Relaxed crystal structures

LaRuPtSi2 (I-4m2), relaxed in r2SCAN:
{"group": "I-4m2", "cell": {"a": 4.146, "c": 10.385}, "sites": [["La", "2a", 0, 0, 0], ["Ru", "2c", 0, 0.5, 0.25], ["Pt", "2d", 0, 0.5, 0.75], ["Si", "4e", 0, 0, 0.3725]]}

LaPt2BeSi (I4mm), relaxed in r2SCAN:
{"group": "I4mm", "cell": {"a": 4.085, "c": 10.478}, "sites": [["La", "2a", 0, 0, 0], ["Pt", "4b", 0, 0.5, 0.2422], ["Si", "2a", 0, 0, 0.372], ["Be", "2a", 0, 0, 0.6297]]}

La2Pt2Al (Immm), relaxed in r2SCAN:
{"group": "Immm", "cell": {"a": 4.403, "b": 5.766, "c": 9.118}, "sites": [["La", "4j", 0.5, 0, 0.3018], ["Pt", "4h", 0, 0.2455, 0.5], ["Al", "2a", 0, 0, 0]]}
